Relaxed point defects in AgInHg2Se4 (I-42m)

Each is one defect in a periodic cell, named by the atoms that it adds and removes. Nearby atoms may have rearranged, and its site needn't be the most stable one. Unless it was free, the lattice is the bulk crystal's, which may come from another functional.

One Se vacancy (Ag6Hg12In6Se23, charge +2), relaxed in r2SCAN+rVV10:
47
Lattice="3.0646 -9.1937 -6.0254 3.0646 9.1937 -6.0254 9.1937 -3.0646 6.0254" pbc="T T T"
Hg 6.06 -3.13 -9.2
Hg 9.508 -0.48 -8.62
Hg 5.665 3.357 -8.643
Se 4.572 -4.587 -7.483
Se 7.518 -1.624 -7.484
Se 4.531 1.387 -7.484
In 6.578 -5.701 -6.401
Ag 3.103 3.09 -6.08
Ag 9.111 -3.117 -6
Ag 3.123 -2.975 -6.014
In 6.172 0.028 -5.989
In 12.267 0.029 -5.956
In 6.155 6.131 -5.954
Se 13.707 -4.606 -4.557
Se 4.6 -1.451 -4.553
Se 10.678 -1.511 -4.616
Se 7.732 1.506 -4.581
Se 4.642 4.555 -4.564
Se 7.658 -4.616 -4.393
Hg 12.099 -3.088 -3.081
Hg 2.993 0.065 -3.064
Hg 9.303 -6.253 -3.009
Hg 6.027 -2.98 -2.992
Hg 9.23 -0.011 -2.955
Hg 6.254 3.029 -3.043
Se 10.712 -10.626 -1.465
Se 7.676 -7.679 -1.452
Se 7.663 -1.547 -1.474
Se 4.627 1.518 -1.497
Se 10.75 1.574 -1.482
Se 7.661 4.631 -1.464
Se 4.577 -4.592 -1.446
Se 10.696 -4.619 -1.45
Se 1.632 -1.528 -1.443
Ag 11.91 5.795 -0.383
Ag 6.14 -6.128 -0.018
In 9.172 -3.075 -0.025
Ag 6.194 0.031 -0.019
In 9.177 3.062 -0.046
Se 10.758 -7.599 1.435
Se 7.664 -4.591 1.439
Se 4.655 -1.511 1.437
Se 10.728 -1.523 1.37
Se 7.729 1.506 1.436
Hg 9.206 -6.048 3.021
Hg 6.194 -3.075 3.019
Hg 9.26 -0.064 2.966

One Se vacancy (Ag6Hg12In6Se23, charge -2), relaxed in r2SCAN+rVV10:
47
Lattice="3.0646 -9.1937 -6.0254 3.0646 9.1937 -6.0254 9.1937 -3.0646 6.0254" pbc="T T T"
Hg 6.06 1.85 -10.028
Hg 6.265 -3.109 -8.723
Se 7.748 -1.154 -7.763
Se 4.644 1.635 -7.446
Se 4.753 -4.766 -7.232
Ag 9.103 -2.761 -6.213
In 6.126 0.016 -6.076
Ag 3.045 -3.191 -5.868
Ag 15.223 -3.205 -5.927
In 6.37 -6.324 -5.763
Se 7.812 -4.452 -4.583
Se 4.721 -1.574 -4.553
Se 10.775 -1.529 -4.564
Se 7.722 1.529 -4.621
Se 4.596 4.66 -4.543
Se 13.734 -4.76 -4.388
Hg 5.808 -8.329 -3.962
Hg 6.216 3.105 -3.1
Hg 3.199 -0.025 -3.009
Hg 9.223 0.001 -3.012
Hg 9.125 -6.092 -2.879
Hg 12.313 -3.012 -2.882
Hg 6.141 -3.237 -2.836
Se 4.323 -4.709 -1.68
Se 7.545 -7.751 -1.575
Se 4.754 1.532 -1.491
Se 10.693 -10.692 -1.384
Se 10.768 -4.619 -1.353
Se 7.705 -1.55 -1.417
Se 1.558 -1.463 -1.407
Se 10.694 1.607 -1.438
Se 7.645 4.639 -1.411
Ag 6.063 -6.02 -0.206
In 9.147 -9.045 0.014
In 3.142 -3.098 -0.043
Ag 12.234 0.028 0.038
In 9.215 -3.074 0.064
Ag 6.1 -0.102 0.139
In 9.128 3.057 0.062
Se 7.596 -4.576 1.454
Se 10.735 -1.547 1.535
Se 10.744 -7.807 1.637
Se 4.381 -1.484 1.559
Se 7.653 1.518 1.57
Hg 9.244 -6.083 2.972
Hg 6.085 -2.95 3.013
Hg 9.256 0.033 3.141

One Se vacancy (Ag6Hg12In6Se23, charge -1, atomic moments summing to 0.7 μB), relaxed in r2SCAN+rVV10:
47
Lattice="3.0646 -9.1937 -6.0254 3.0646 9.1937 -6.0254 9.1937 -3.0646 6.0254" pbc="T T T"
Hg 6.097 2.034 -9.877
Hg 6.285 -3.121 -8.761
Se 7.761 -1.175 -7.75
Se 4.654 1.609 -7.506
Se 4.757 -4.757 -7.259
Ag 9.087 -2.83 -6.196
In 6.136 0.007 -6.078
Ag 3.067 3.101 -6.018
Ag 3.078 -3.188 -5.883
Ag 15.231 -3.075 -5.88
In 6.285 -6.367 -5.767
Se 7.745 -4.516 -4.587
Se 4.716 -1.561 -4.559
Se 10.751 -1.53 -4.584
Se 7.695 1.546 -4.62
Se 4.618 4.642 -4.55
Se 13.789 -4.697 -4.391
Hg 5.683 -8.459 -3.879
Hg 6.185 3.078 -3.05
Hg 3.173 -0.042 -3.008
Hg 9.194 0.004 -3.033
Hg 9.131 -6.108 -2.905
Hg 12.232 -3.038 -2.898
Hg 6.124 -3.231 -2.835
Se 4.314 -4.685 -1.655
Se 7.531 -7.754 -1.605
Se 10.701 1.586 -1.455
Se 10.738 -10.65 -1.4
Se 10.761 -4.643 -1.354
Se 7.702 -1.555 -1.43
Se 1.54 -1.448 -1.376
Se 4.714 1.495 -1.447
Se 7.658 4.632 -1.413
Ag 6.056 -6.035 -0.219
In 9.125 -9.064 -0.019
In 3.153 -3.058 -0.011
In 9.218 -3.068 0.052
Ag 6.139 -0.106 0.144
In 9.188 3.092 0.056
Se 7.617 -4.599 1.443
Se 10.768 -1.548 1.498
Se 7.69 1.549 1.537
Se 10.754 -7.817 1.588
Se 4.416 -1.45 1.598
Hg 9.244 -6.088 3.017
Hg 6.133 -2.998 3.042
Hg 9.297 0.071 3.08

One Ag vacancy (Ag5Hg12In6Se24, charge -1), relaxed in r2SCAN+rVV10:
47
Lattice="3.0646 -9.1937 -6.0254 3.0646 9.1937 -6.0254 9.1937 -3.0646 6.0254" pbc="T T T"
Hg 6.032 -2.969 -9.122
Se 4.626 -4.596 -7.519
Se 7.64 -1.515 -7.512
Se 4.608 1.532 -7.516
In 6.103 -6.153 -6.021
Ag 9.203 -3.06 -6.045
In 6.115 0.001 -6.042
Ag 3.066 3.061 -6.014
Se 4.478 -7.779 -4.798
Se 13.916 -4.487 -4.787
Se 7.645 -4.618 -4.579
Se 4.582 -1.505 -4.554
Se 10.748 -1.532 -4.564
Se 7.645 1.517 -4.573
Se 4.602 4.619 -4.555
Hg 6.031 -9.117 -3.123
Hg 3.157 -6.227 -3.125
Hg 12.382 -3.151 -3.111
Hg 9.207 -6.133 -3.001
Hg 6.127 -3.064 -3.016
Hg 9.21 -0.005 -3.016
Hg 6.126 3.076 -3.003
Hg 2.971 -0.092 -2.918
Se 7.642 -7.687 -1.488
Se 4.561 -4.607 -1.489
Se 10.748 -4.561 -1.486
Se 4.58 1.534 -1.468
Se 10.721 1.551 -1.469
Se 7.7 4.574 -1.462
Se 7.67 -1.541 -1.447
Se 10.831 -10.827 -1.245
Se 1.424 -1.419 -1.242
In 9.197 -9.205 -0.032
Ag 12.254 -6.157 0.006
Ag 6.144 -6.104 0.018
In 3.046 -3.056 -0.027
In 9.212 -3.066 0.007
Ag 6.104 -0.004 0.037
In 9.226 3.071 0.036
Se 10.689 -7.672 1.482
Se 7.698 -4.581 1.491
Se 4.586 -1.581 1.498
Se 10.718 -1.546 1.491
Se 7.702 1.523 1.483
Hg 9.309 -6.054 3.109
Hg 6.228 -2.981 3.105
Hg 9.118 -0.094 3.122

One Hg vacancy (Ag6Hg11In6Se24, charge -2), relaxed in r2SCAN+rVV10:
47
Lattice="3.0646 -9.1937 -6.0254 3.0646 9.1937 -6.0254 9.1937 -3.0646 6.0254" pbc="T T T"
Hg 6.129 -3.031 -9.035
Se 4.887 1.665 -7.691
Se 4.612 -4.578 -7.45
Se 7.662 -1.497 -7.479
Ag 3.206 2.93 -6.164
In 6.044 0.043 -6.08
In 6.081 -6.198 -5.979
Ag 9.201 -3.054 -6.023
Ag 3.193 -9.062 -5.863
Se 7.633 -4.593 -4.582
Se 13.764 -4.566 -4.565
Se 4.629 -1.559 -4.582
Se 10.774 -1.535 -4.572
Se 7.66 1.511 -4.599
Se 4.582 4.616 -4.595
Se 4.468 -7.364 -4.368
Hg 5.976 -9.102 -3.168
Hg 6.127 3.063 -3.059
Hg 9.14 -6.116 -2.989
Hg 3.053 -0.076 -3.025
Hg 9.232 0.007 -3.031
Hg 6.033 -3.216 -2.87
Hg 12.354 -2.932 -2.85
Se 4.3 -4.73 -1.67
Se 7.623 -7.683 -1.457
Se 10.75 -4.596 -1.452
Se 7.669 -1.57 -1.491
Se 4.571 1.536 -1.473
Se 10.757 1.547 -1.464
Se 7.682 4.57 -1.466
Se 10.721 -10.705 -1.419
Se 1.488 -1.521 -1.416
Ag 5.99 -5.99 -0.131
In 3.112 -3.116 -0.076
In 9.222 -9.092 0.046
In 9.194 -3.078 -0.002
Ag 6.129 -0.017 0.012
In 9.23 3.054 0.001
Ag 12.112 -6.237 0.151
Se 7.664 -4.624 1.439
Se 10.741 -1.53 1.426
Se 4.549 -1.559 1.47
Se 7.677 1.55 1.472
Se 10.849 -7.935 1.657
Hg 9.351 -6.207 2.879
Hg 6.17 -3.048 3.02
Hg 9.225 -0.003 3.047

One In vacancy (Ag6Hg12In5Se24, charge -3), relaxed in r2SCAN+rVV10:
47
Lattice="3.0646 -9.1937 -6.0254 3.0646 9.1937 -6.0254 9.1937 -3.0646 6.0254" pbc="T T T"
Ag 6.113 0.008 -11.927
Hg 6.414 -2.972 -8.911
Hg 9.07 -0.229 -8.909
Hg 5.937 2.954 -8.884
Se 4.637 -4.566 -7.488
Se 7.429 -1.294 -7.262
Se 4.818 1.321 -7.264
Ag 9.059 -2.965 -6.16
Ag 3.142 2.939 -6.158
In 6.123 -6.154 -6.028
In 12.236 0.004 -6.022
In 6.129 6.093 -6.03
Ag 3.173 -2.951 -5.91
Ag 9.122 2.954 -5.9
Se 4.824 -1.306 -4.802
Se 7.442 1.313 -4.824
Se 7.62 -4.584 -4.57
Se 10.71 -1.531 -4.579
Se 4.591 4.582 -4.578
Se 4.635 -7.624 -4.49
Se 13.759 -4.63 -4.46
Hg 9.053 0.188 -3.17
Hg 6.336 2.934 -3.177
Hg 5.876 -2.956 -3.147
Hg 3.22 -0.219 -3.13
Hg 9.174 -6.074 -2.998
Hg 12.284 3.03 -2.987
Hg 9.17 6.118 -3.006
Hg 12.36 -2.786 -2.899
Se 10.726 -10.712 -1.46
Se 7.659 -7.691 -1.488
Se 4.608 -4.603 -1.465
Se 10.753 -4.56 -1.472
Se 7.679 -1.573 -1.546
Se 10.688 1.513 -1.455
Se 4.563 1.579 -1.541
Se 7.63 4.571 -1.45
Se 1.546 -1.512 -1.44
Ag 6.147 0.027 -0.102
In 9.186 -3.047 -0.038
In 9.226 3.103 0.03
Se 10.758 -7.673 1.438
Se 7.672 -4.604 1.45
Se 4.589 -1.519 1.43
Se 10.733 -1.585 1.465
Se 7.671 1.548 1.452
Hg 9.272 0.015 3.005

One In vacancy (Ag6Hg12In5Se24, charge -2, atomic moments summing to 0.7 μB), relaxed in r2SCAN+rVV10:
47
Lattice="3.0646 -9.1937 -6.0254 3.0646 9.1937 -6.0254 9.1937 -3.0646 6.0254" pbc="T T T"
Ag 6.115 0.01 -11.949
Hg 6.367 -2.973 -8.929
Hg 9.071 -0.199 -8.926
Hg 5.967 2.953 -8.908
Se 4.631 -4.559 -7.482
Se 7.446 -1.314 -7.269
Se 4.801 1.334 -7.277
Ag 9.078 -2.983 -6.107
Ag 3.126 2.955 -6.111
In 6.132 -6.149 -6.035
In 12.248 0.006 -6.023
In 6.135 6.105 -6.028
Ag 3.159 -2.949 -5.911
Ag 9.126 2.951 -5.919
Se 4.821 -1.309 -4.809
Se 7.453 1.325 -4.816
Se 7.616 -4.577 -4.561
Se 10.715 -1.523 -4.569
Se 4.602 4.585 -4.57
Se 4.634 -7.624 -4.502
Se 13.763 -4.626 -4.481
Hg 9.04 0.181 -3.15
Hg 6.332 2.929 -3.159
Hg 5.861 -2.962 -3.142
Hg 3.219 -0.225 -3.129
Hg 9.185 -6.086 -2.997
Hg 12.281 3.052 -2.988
Hg 9.187 6.124 -3.011
Hg 12.359 -2.844 -2.908
Se 10.736 -10.706 -1.464
Se 7.663 -7.687 -1.487
Se 4.605 -4.608 -1.458
Se 10.749 -4.566 -1.468
Se 7.673 -1.583 -1.547
Se 10.703 1.507 -1.463
Se 4.561 1.574 -1.54
Se 7.63 4.587 -1.456
Se 1.55 -1.508 -1.439
Ag 6.143 0.016 -0.114
In 9.183 -3.044 -0.03
In 9.215 3.089 0.021
Se 7.669 -4.607 1.443
Se 4.589 -1.51 1.442
Se 7.661 1.539 1.443
Se 10.761 -7.672 1.451
Se 10.738 -1.586 1.471
Hg 9.266 0.03 3.007

One interstitial Se atom (Ag6Hg12In6Se25, charge -2), relaxed in r2SCAN+rVV10:
49
Lattice="3.0646 -9.1937 -6.0254 3.0646 9.1937 -6.0254 9.1937 -3.0646 6.0254" pbc="T T T"
Hg 5.68 3.149 -9.135
Hg 6.03 -2.911 -9.038
Se 4.54 -4.535 -7.483
Se 7.77 -1.575 -7.497
Se 4.559 1.496 -7.348
In 6.037 -6.128 -6.083
In 6.185 -0.092 -6.103
In 12.202 -0.072 -6.073
Ag 9.272 -3.254 -6.038
In 6.04 5.984 -6.018
Ag 3.168 2.387 -5.216
Se 4.566 -1.609 -4.758
Se 4.411 -7.555 -4.629
Se 7.598 -4.676 -4.6
Se 10.575 -1.463 -4.642
Se 7.614 1.568 -4.632
Se 13.737 -4.341 -4.43
Se 4.503 4.541 -4.445
Hg 5.952 -9.053 -3.124
Hg 9.331 -6.149 -3.127
Hg 5.773 -3.443 -3.116
Hg 6.226 3.248 -2.969
Hg 12.013 -2.847 -2.931
Hg 8.83 0.128 -2.905
Hg 3.84 -0.176 -2.673
Se 7.028 -1.679 -1.677
Se 7.723 -7.718 -1.625
Se 1.874 -1.552 -1.579
Se 10.551 -4.506 -1.468
Se 10.838 -10.642 -1.425
Se 4.368 -4.897 -1.432
Se 7.917 4.553 -1.442
Se 4.854 1.704 -1.227
Se 11.644 2.257 -1.077
Se 10.18 -0.385 -0.842
In 9.099 -2.643 -0.251
Ag 0.137 -0.209 -0.155
Ag 6.254 -6.232 -0.094
Ag 11.992 -6.168 -0.022
In 9.505 3.084 0.037
Ag 6.196 -0.137 0.26
Se 7.45 -4.251 1.118
Se 7.864 1.539 1.418
Se 10.368 -7.543 1.458
Se 4.405 -1.603 1.529
Se 10.667 -2.22 2.04
Hg 9.496 -0.07 2.791
Hg 8.656 -5.488 2.931
Hg 6.186 -2.828 3.068

One interstitial Ag atom (Ag7Hg12In6Se24, charge +1), relaxed in r2SCAN+rVV10:
49
Lattice="3.0646 -9.1937 -6.0254 3.0646 9.1937 -6.0254 9.1937 -3.0646 6.0254" pbc="T T T"
Hg 6.174 -3.072 -9.066
Hg 6.137 2.99 -8.95
Se 4.667 -4.606 -7.492
Se 7.632 -1.495 -7.504
Se 4.53 1.575 -7.41
In 6.118 0.03 -6.055
In 6.137 -6.158 -6.02
Ag 9.195 -2.99 -6.035
In 12.262 -0.018 -6.028
Ag 9.198 3.017 -5.999
In 6.126 6.116 -6.029
Se 4.608 -7.646 -4.554
Se 7.669 -4.583 -4.618
Se 4.554 -1.503 -4.635
Se 10.761 -1.537 -4.551
Se 7.609 1.531 -4.557
Se 4.567 4.584 -4.631
Se 13.812 -4.573 -4.549
Hg 5.943 -3.193 -3.179
Hg 6.136 -9.26 -3.088
Hg 9.195 0.005 -3.097
Hg 12.309 -3.053 -2.989
Hg 6.094 3.115 -3.046
Hg 8.988 -6.025 -2.858
Hg 3.28 -0.092 -2.813
Se 7.67 -1.697 -1.567
Se 10.704 1.71 -1.562
Se 10.7 -10.728 -1.481
Se 10.754 -4.628 -1.48
Se 7.619 4.651 -1.494
Se 7.617 -7.742 -1.448
Se 4.598 -4.615 -1.429
Se 1.537 -1.512 -1.419
Se 4.699 1.563 -1.386
Ag 12.24 -12.209 0.019
Ag 12.258 -6.192 -0.027
In 9.2 -3.178 -0.004
Ag 6.33 -0.013 0.015
Ag 9.195 0 -0.007
Ag 12.049 0.034 0.02
In 9.177 3.206 -0.015
Se 10.781 -7.753 1.45
Se 4.625 -1.524 1.377
Se 7.643 -4.623 1.473
Se 10.723 -1.694 1.562
Se 7.679 1.699 1.553
Hg 9.41 -6.026 2.85
Hg 6.098 -3.04 2.984
Hg 9.21 0.01 3.095

One interstitial Hg atom (Ag6Hg13In6Se24, charge +2), relaxed in r2SCAN+rVV10:
49
Lattice="3.0646 -9.1937 -6.0254 3.0646 9.1937 -6.0254 9.1937 -3.0646 6.0254" pbc="T T T"
Hg 6.305 -2.81 -9.443
Hg 9.183 -0.172 -9.036
Hg 6.155 2.979 -8.993
Se 4.997 -4.553 -7.498
Se 7.552 -1.558 -7.483
Se 4.523 1.604 -7.452
Ag 9.215 -3.016 -6.078
In 6.055 0.046 -6.059
Ag 9.071 3.092 -6.066
Ag 3.209 -3.303 -6.042
In 6.343 -6.135 -5.874
In 12.143 -0.031 -5.937
Se 13.772 -4.424 -4.695
Se 4.583 4.577 -4.72
Se 4.55 -1.521 -4.618
Se 7.591 1.539 -4.598
Se 4.7 -7.643 -4.547
Se 7.846 -4.573 -4.484
Se 10.639 -1.533 -4.493
Hg 6.14 -3.041 -3.137
Hg 6.14 3.168 -3.083
Hg 12.267 -3.007 -3.011
Hg 9.098 0.061 -3.015
Hg 3.412 -0.171 -2.691
Hg 9.014 -6.061 -2.624
Se 7.671 4.835 -1.689
Se 10.398 -10.805 -1.561
Hg 12.367 -9.293 -1.586
Se 4.598 -4.534 -1.557
Se 10.68 1.651 -1.558
Se 10.921 -4.711 -1.462
Se 7.727 -1.625 -1.476
Se 1.488 -1.448 -1.453
Se 7.534 -7.77 -1.409
Se 4.761 1.615 -1.422
In 9.217 3.35 -0.253
Ag 12.247 -11.985 -0.072
In 9.315 -3.189 -0.133
In 3.042 -3.058 -0.115
Ag 11.997 0.031 0.004
Ag 6.4 0.053 -0.008
Se 7.798 -4.736 1.299
Se 4.57 -1.429 1.253
Se 7.594 1.995 1.331
Se 10.751 -7.766 1.426
Hg 9.177 0.111 1.432
Se 10.794 -1.771 1.501
Hg 6.064 -3.209 2.421
Hg 9.361 -6.139 2.974

One interstitial In atom (Ag6Hg12In7Se24, charge +3), loosely relaxed in r2SCAN+rVV10:
49
Lattice="3.0646 -9.1937 -6.0254 3.0646 9.1937 -6.0254 9.1937 -3.0646 6.0254" pbc="T T T"
Hg 6.226 -3 -9.169
Hg 9.148 -0.141 -9.178
Hg 6.258 2.931 -8.837
Se 4.805 -4.504 -7.457
Se 7.597 -1.473 -7.498
Se 4.518 1.595 -7.403
In 6.084 0.041 -6.058
In 6.181 -6.118 -5.954
Ag 9.161 -2.902 -6.022
In 12.269 -0.062 -6.02
Ag 9.241 2.914 -6.028
Se 4.443 -1.435 -4.662
Se 4.562 4.605 -4.681
Se 4.625 -7.63 -4.566
Se 7.7 -4.513 -4.57
Se 13.828 -4.49 -4.56
Se 7.508 1.611 -4.578
Se 10.826 -1.615 -4.527
Hg 9.195 0.039 -3.471
Hg 5.753 -3.224 -3.336
Hg 6.058 3.226 -3.023
Hg 12.329 -3.11 -2.879
Hg 8.792 -6.01 -2.752
Hg 3.409 -0.131 -2.65
Se 10.624 -10.803 -1.522
Se 7.589 -7.869 -1.469
Se 10.763 -4.772 -1.5
Se 7.813 -1.646 -1.531
Se 10.549 1.669 -1.539
Se 7.581 4.76 -1.51
Se 4.687 -4.594 -1.404
Se 1.507 -1.488 -1.444
Se 4.735 1.641 -1.362
In 3.055 -3.077 -0.068
Ag 12.255 -12.14 -0.003
Ag 12.239 -6.304 0.032
In 9.21 -3.349 -0.012
Ag 6.272 0.02 0.028
In 9.186 0.007 0.014
Ag 12.09 0.04 0.01
In 9.153 3.379 -0.027
Se 4.608 -1.527 1.315
Se 10.83 -7.896 1.492
Se 7.649 -4.749 1.497
Se 10.572 -1.641 1.534
Se 7.831 1.662 1.548
Hg 9.594 -6.039 2.742
Hg 6.069 -3.079 2.842
Hg 9.242 0.046 3.539

One interstitial In atom (Ag6Hg12In7Se24, charge +1), relaxed in r2SCAN+rVV10:
49
Lattice="3.0646 -9.1937 -6.0254 3.0646 9.1937 -6.0254 9.1937 -3.0646 6.0254" pbc="T T T"
Ag 6.096 -0.021 -11.967
Hg 6.122 3.054 -8.996
Hg 6.444 -3.173 -8.783
Se 4.518 1.516 -7.542
Se 7.643 -1.372 -7.433
Se 4.586 -4.606 -7.281
Ag 9.134 -2.966 -5.96
In 6.027 0.09 -5.991
In 12.194 0.065 -5.986
In 6.172 -6.132 -5.885
Se 13.714 -4.664 -4.602
Se 4.615 -1.527 -4.556
Se 7.658 1.52 -4.579
Se 4.693 4.62 -4.635
Se 4.575 -7.654 -4.535
Se 7.703 -4.581 -4.511
Se 10.715 -1.481 -4.53
Hg 6.174 -9.189 -3.074
Hg 12.211 -3.141 -3.093
Hg 9.172 -6.169 -2.952
Hg 6.143 -3.062 -3.008
Hg 9.176 -0.015 -2.963
Hg 6.082 2.93 -3.038
Hg 3.122 -0.087 -2.941
Se 7.415 4.857 -1.711
Se 4.583 -4.57 -1.485
Se 10.705 -4.578 -1.459
Se 10.544 1.73 -1.478
Se 10.529 -10.839 -1.362
Se 7.608 -7.651 -1.438
Se 1.491 -1.515 -1.435
Se 7.654 -1.541 -1.433
Se 4.554 1.554 -1.408
In 8.892 3.446 -0.226
In 3.108 -3 -0.053
Ag 12.259 0.002 -0.092
Ag 6.093 -6.077 0.017
In 9.161 -3.1 -0.011
Ag 6.323 0.176 0.006
Ag 12.19 -6.068 0.058
Se 4.615 -1.39 1.315
Se 7.75 1.758 1.442
Se 10.725 -7.68 1.472
Se 7.683 -4.623 1.472
Se 10.736 -1.651 1.486
In 10.611 1.509 1.598
Hg 6.094 -3.002 2.761
Hg 9.245 -6.167 3.025
Hg 9.364 -0.455 3.471

One interstitial In atom (Ag6Hg12In7Se24, charge +2, atomic moments summing to 0.7 μB), loosely relaxed in r2SCAN+rVV10:
49
Lattice="3.0646 -9.1937 -6.0254 3.0646 9.1937 -6.0254 9.1937 -3.0646 6.0254" pbc="T T T"
Ag 6.089 -0.091 -11.905
Hg 6.097 3.08 -8.956
Hg 6.827 -3.018 -8.842
Se 4.618 -4.658 -7.566
Se 4.439 1.624 -7.471
Se 7.688 -1.204 -7.345
In 6.122 -6.143 -5.984
In 12.165 0.093 -5.957
Ag 9.169 3.1 -6.005
Ag 9.081 -2.921 -5.891
In 5.941 0.161 -5.947
Se 4.644 4.591 -4.656
Se 4.518 -7.608 -4.562
Se 13.719 -4.795 -4.551
Se 7.679 -4.647 -4.561
Se 4.624 -1.618 -4.613
Se 7.649 1.536 -4.563
Se 10.733 -1.493 -4.492
Hg 6.185 -9.068 -3.097
Hg 12.307 -3.111 -3.076
Hg 6.182 -3.115 -3.008
Hg 3.226 -0.169 -2.967
Hg 9.146 -0.048 -2.974
Hg 6.105 2.935 -2.997
Hg 9.257 -6.105 -2.94
Se 7.368 4.918 -1.703
Se 7.657 -7.603 -1.462
Se 4.577 -4.558 -1.455
Se 1.48 -1.481 -1.462
Se 10.498 1.763 -1.524
Se 10.757 -4.536 -1.442
Se 7.637 -1.554 -1.425
Se 4.566 1.523 -1.42
Se 10.4 -10.963 -1.252
In 8.868 3.473 -0.283
Ag 12.263 -6.174 -0.083
In 3.072 -2.979 -0.072
Ag 12.073 0.104 -0.067
In 9.174 -3.081 -0.002
Ag 6.308 0.145 0.032
Se 4.563 -1.381 1.328
Se 10.758 -7.668 1.438
Se 7.805 1.724 1.424
Se 7.714 -4.631 1.469
Se 10.743 -1.618 1.54
In 10.509 1.559 1.725
Hg 6.088 -3.022 2.679
Hg 9.289 -6.196 3.025
Hg 9.31 -0.796 3.583

Se in place of one Ag atom (Ag5Hg12In6Se25, charge +3), relaxed in r2SCAN+rVV10:
48
Lattice="3.0646 -9.1937 -6.0254 3.0646 9.1937 -6.0254 9.1937 -3.0646 6.0254" pbc="T T T"
Hg 6.327 -3.207 -8.945
Hg 5.866 3.22 -8.861
Hg 9.361 -0.271 -8.835
Se 4.554 -4.544 -7.481
Se 4.57 1.473 -7.456
Se 7.595 -1.522 -7.403
In 6.025 -6.171 -6.101
Ag 9.046 -3.166 -5.952
In 12.24 0.031 -6.008
Ag 9.178 3.058 -6.032
In 6.089 0.013 -5.933
In 6.194 6.1 -5.935
Se 10.66 -1.52 -4.666
Se 4.428 -7.82 -4.567
Se 7.647 1.552 -4.56
Se 4.622 4.544 -4.589
Se 7.495 -4.714 -4.541
Se 13.893 -4.535 -4.55
Se 4.579 -1.543 -4.514
Hg 12.1 2.987 -3.16
Hg 9.167 -6.125 -3.052
Hg 6.154 -3.035 -2.974
Hg 12.128 -2.89 -3.022
Hg 9.178 0.012 -3.038
Hg 3.153 0.058 -2.978
Hg 6.149 3.04 -2.965
Hg 9.171 6.062 -3.039
Se 10.727 -10.606 -1.558
Se 10.728 -4.584 -1.556
Se 7.666 -7.655 -1.479
Se 4.575 -4.589 -1.474
Se 1.559 -1.627 -1.48
Se 7.687 -1.515 -1.467
Se 10.752 1.509 -1.469
Se 4.606 1.535 -1.384
Se 7.639 4.647 -1.439
In 9.224 -3.065 -0.075
In 9.244 3.115 -0.119
Ag 12.25 -6.007 -0.029
Se 0.022 -0.003 -0.026
Ag 12.241 -0.044 0.015
Ag 6.269 0.067 0.037
Se 10.747 -7.615 1.393
Se 7.664 -4.55 1.387
Se 10.75 -1.615 1.448
Se 4.67 -1.496 1.426
Se 7.769 1.656 1.452
Hg 9.382 0.095 2.837

Se in place of one Ag atom (Ag5Hg12In6Se25, charge +1), loosely relaxed in r2SCAN+rVV10:
48
Lattice="3.0646 -9.1937 -6.0254 3.0646 9.1937 -6.0254 9.1937 -3.0646 6.0254" pbc="T T T"
Hg 6.298 -3.136 -9.113
Hg 9.265 -0.115 -9.053
Hg 6.102 3.125 -8.98
Se 4.619 -4.52 -7.524
Se 7.591 -1.469 -7.527
Se 4.569 1.545 -7.51
In 6.149 -6.108 -6.146
Ag 9.107 -2.996 -6.052
In 6.078 0.041 -6.031
In 12.144 0.127 -5.994
Ag 9.233 3.109 -5.915
Se 14.712 -2.451 -5.689
Se 4.615 -7.576 -4.584
Se 13.697 -4.683 -4.556
Se 7.665 -4.646 -4.625
Se 4.627 -1.566 -4.597
Se 10.722 -1.534 -4.609
Se 7.663 1.497 -4.583
Se 4.66 4.527 -4.638
Hg 6.189 -3.091 -3.059
Hg 9.174 5.912 -3.068
Hg 9.2 -6.138 -3.035
Hg 12.217 -3.046 -3.002
Hg 9.182 -0.057 -3.03
Hg 6.157 3.01 -3.018
Hg 3.08 -0.248 -2.901
Se 10.62 -10.514 -1.556
Se 7.576 -7.606 -1.508
Se 4.682 -4.619 -1.468
Se 10.681 -4.587 -1.478
Se 7.644 -1.543 -1.453
Se 4.575 1.505 -1.508
Se 10.702 1.518 -1.507
Se 7.607 4.592 -1.423
Se 1.539 -1.51 -1.221
In 9.147 2.997 -0.072
Ag 12.223 -6.102 -0.017
In 3.151 -3.116 -0.03
In 9.16 -3.07 -0.013
Ag 6.118 0.029 -0.004
Ag 12.182 -0.016 0.002
Se 10.718 -7.647 1.456
Se 7.803 -4.655 1.536
Se 10.822 -1.708 1.458
Se 4.67 -1.595 1.471
Se 7.691 1.493 1.483
Hg 9.511 0.063 2.799
Hg 9.396 -6.134 3.196

Se in place of one In atom (Ag6Hg12In5Se25, charge +1), relaxed in r2SCAN+rVV10:
48
Lattice="3.0646 -9.1937 -6.0254 3.0646 9.1937 -6.0254 9.1937 -3.0646 6.0254" pbc="T T T"
Hg 6.091 -3.106 -9.046
Hg 9.205 0.006 -8.991
Se 4.599 -4.623 -7.462
Se 4.607 1.611 -7.47
Se 7.665 -1.582 -7.432
Se 6.125 -0.011 -6.075
In 6.127 -6.165 -6.033
Ag 9.282 -3.082 -6.006
Ag 9.15 3.067 -6.036
Se 4.61 -7.687 -4.56
Se 7.667 -4.626 -4.609
Se 13.79 -4.591 -4.552
Se 4.64 -1.53 -4.608
Se 7.604 1.484 -4.621
Se 4.609 4.624 -4.587
Se 10.768 -1.517 -4.544
Hg 3.129 -6.097 -3.051
Hg 3.053 0.034 -3.063
Hg 9.181 -6.141 -3.017
Hg 6.208 -3.096 -3.026
Hg 12.274 -3.069 -2.96
Hg 9.204 -0.031 -2.998
Hg 6.072 3.065 -3.009
Se 10.696 -4.587 -1.46
Se 4.589 -4.541 -1.475
Se 1.556 -1.52 -1.497
Se 7.631 -1.509 -1.451
Se 4.593 1.503 -1.464
Se 10.697 1.564 -1.481
Se 7.675 4.556 -1.492
Se 10.724 -10.722 -1.448
Se 7.671 -7.663 -1.431
In 9.214 -9.19 0.003
Ag 12.244 -6.123 0.013
In 9.159 -3.068 -0.019
In 3.06 -3.029 -0.015
Ag 0.012 -0.019 -0.012
Ag 12.216 0.028 0.009
In 9.191 3.07 0.018
Ag 6.098 -0.011 0.072
Se 7.641 -4.597 1.44
Se 10.681 -1.537 1.435
Se 10.719 -7.661 1.474
Se 4.562 -1.554 1.504
Se 7.669 1.541 1.464
Hg 9.183 -6.105 3.007
Hg 6.154 -3.069 3.029
Hg 9.183 0.002 3.024
